Relaxed surfaces of Pb2La2O7 (Fd-3m)

Miller indices refer to the conventional cell with roughly a = 11.0 Å. A slab's termination, or an adsorbate's site, needn't be the most stable one. Unless it was free, the lattice is the bulk crystal's, which may come from another functional.

A (110) slab with OH added as an adsorbate (1 H, 8 La, 29 O and 8 Pb atoms, net moment 1 μB), relaxed in r2SCAN with the first 28 atoms held:
46
Lattice="7.7856 0 0 0 11.0105 0 0 0 23.4256" pbc="T T F"
Pb 1.877 2.856 6.479
La 5.813 2.214 6.739
O 5.359 10.467 6.729
O 0.242 1.472 6.823
O 3.574 1.582 6.86
O 6.44 9.726 7.195
O 5.859 3.967 8.21
Pb 0.005 10.974 8.429
Pb 3.894 11.005 8.377
O 1.902 3.715 8.495
O 1.963 10.123 8.517
O 5.849 6.889 8.626
O 5.851 1.1 8.705
O 1.959 6.683 8.673
La 3.933 5.499 8.77
La 7.782 5.495 8.805
O 4.211 9.574 10.027
O 0.281 1.364 10.084
O 3.635 1.351 10.073
O 7.561 9.568 10.148
La 1.973 8.238 10.34
Pb 5.866 8.182 10.375
Pb 1.973 2.677 10.507
La 5.864 2.733 10.543
O 3.668 4.063 10.735
O 4.174 6.869 10.799
O 7.529 6.857 10.809
O 0.317 4.069 10.855
La 3.929 11.006 12.054
O 5.883 1.185 12.208
La 0.075 10.988 12.25
O 1.994 1.419 12.277
O 1.916 6.466 12.313
O 5.828 4.617 12.42
O 5.814 9.162 12.411
O 2.098 9.414 12.439
Pb 3.887 5.516 12.455
Pb 7.765 5.49 12.471
O 2.589 4.031 13.901
O 1.301 4.092 13.978
O 4.053 6.938 14.055
O 7.527 6.924 14.062
La 1.853 7.996 14.146
Pb 5.828 8.286 14.425
O 0.411 9.941 14.62
H 0.132 10.424 15.401

A (110) slab (8 La, 28 O and 8 Pb atoms), relaxed in r2SCAN with the first 28 atoms held:
44
Lattice="7.7856 0 0 0 11.0105 0 0 0 23.4256" pbc="T T F"
Pb 1.877 2.856 6.479
La 5.813 2.214 6.739
O 5.359 10.467 6.729
O 0.242 1.472 6.823
O 3.574 1.582 6.86
O 6.44 9.726 7.195
O 5.859 3.967 8.21
Pb 0.005 10.974 8.429
Pb 3.894 11.005 8.377
O 1.902 3.715 8.495
O 1.963 10.123 8.517
O 5.849 6.889 8.626
O 5.851 1.1 8.705
O 1.959 6.683 8.673
La 3.933 5.499 8.77
La 7.782 5.495 8.805
O 4.211 9.574 10.027
O 0.281 1.364 10.084
O 3.635 1.351 10.073
O 7.561 9.568 10.148
La 1.973 8.238 10.34
Pb 5.866 8.182 10.375
Pb 1.973 2.677 10.507
La 5.864 2.733 10.543
O 3.668 4.063 10.735
O 4.174 6.869 10.799
O 7.529 6.857 10.809
O 0.317 4.069 10.855
La 0.041 11.006 12.113
La 3.889 11 12.078
O 5.852 1.177 12.21
O 1.958 6.605 12.178
O 1.956 1.385 12.258
O 5.856 4.619 12.366
O 5.793 9.22 12.388
Pb 0.001 5.5 12.505
Pb 3.898 5.468 12.454
O 1.969 9.473 12.675
O 2.545 4.214 13.678
O 7.467 7.088 14.023
O 1.466 4.958 14.149
O 4.134 6.974 14.06
La 1.921 7.719 14.144
Pb 5.769 8.36 14.404

A (110) slab (8 La, 28 O and 8 Pb atoms), relaxed in HSE06+D4 with the first 28 atoms held:
44
Lattice="7.7856 0 0 0 11.0105 0 0 0 23.4256" pbc="T T F"
Pb 1.877 2.856 6.479
La 5.813 2.214 6.739
O 5.359 10.467 6.729
O 0.242 1.472 6.823
O 3.574 1.582 6.86
O 6.44 9.726 7.195
O 5.859 3.967 8.21
Pb 0.005 10.974 8.429
Pb 3.894 11.005 8.377
O 1.902 3.715 8.495
O 1.963 10.123 8.517
O 5.849 6.889 8.626
O 5.851 1.1 8.705
O 1.959 6.683 8.673
La 3.933 5.499 8.77
La 7.782 5.495 8.805
O 4.211 9.574 10.027
O 0.281 1.364 10.084
O 3.635 1.351 10.073
O 7.561 9.568 10.148
La 1.973 8.238 10.34
Pb 5.866 8.182 10.375
Pb 1.973 2.677 10.507
La 5.864 2.733 10.543
O 3.668 4.063 10.735
O 4.174 6.869 10.799
O 7.529 6.857 10.809
O 0.317 4.069 10.855
La 3.89 10.998 12.038
O 1.958 6.607 12.131
La 0.045 11.007 12.073
O 5.852 1.163 12.175
O 1.957 1.379 12.215
O 5.856 4.652 12.339
Pb 3.895 5.469 12.414
O 5.788 9.201 12.351
Pb 0.003 5.499 12.463
O 1.969 9.467 12.635
O 2.539 4.238 13.58
O 4.129 6.954 13.998
O 7.464 7.067 13.952
O 1.451 4.967 14.062
La 1.916 7.694 14.071
Pb 5.767 8.319 14.345

A (110) slab with OH added as an adsorbate (1 H, 8 La, 29 O and 8 Pb atoms, net moment 1 μB), relaxed in HSE06+D4 with the first 28 atoms held:
46
Lattice="7.7856 0 0 0 11.0105 0 0 0 23.4256" pbc="T T F"
Pb 1.877 2.856 6.479
La 5.813 2.214 6.739
O 5.359 10.467 6.729
O 0.242 1.472 6.823
O 3.574 1.582 6.86
O 6.44 9.726 7.195
O 5.859 3.967 8.21
Pb 0.005 10.974 8.429
Pb 3.894 11.005 8.377
O 1.902 3.715 8.495
O 1.963 10.123 8.517
O 5.849 6.889 8.626
O 5.851 1.1 8.705
O 1.959 6.683 8.673
La 3.933 5.499 8.77
La 7.782 5.495 8.805
O 4.211 9.574 10.027
O 0.281 1.364 10.084
O 3.635 1.351 10.073
O 7.561 9.568 10.148
La 1.973 8.238 10.34
Pb 5.866 8.182 10.375
Pb 1.973 2.677 10.507
La 5.864 2.733 10.543
O 3.668 4.063 10.735
O 4.174 6.869 10.799
O 7.529 6.857 10.809
O 0.317 4.069 10.855
La 3.93 11.003 12.017
O 5.886 1.168 12.172
O 1.993 1.414 12.236
La 0.078 10.992 12.208
O 1.917 6.448 12.274
O 5.827 4.645 12.385
Pb 3.886 5.515 12.417
Pb 7.766 5.487 12.431
O 5.803 9.137 12.373
O 2.111 9.411 12.406
O 2.584 4.061 13.844
O 1.304 4.109 13.908
O 4.047 6.923 13.997
O 7.528 6.899 13.999
La 1.851 7.975 14.078
Pb 5.826 8.248 14.37
O 0.413 9.919 14.559
H 0.153 10.39 15.35
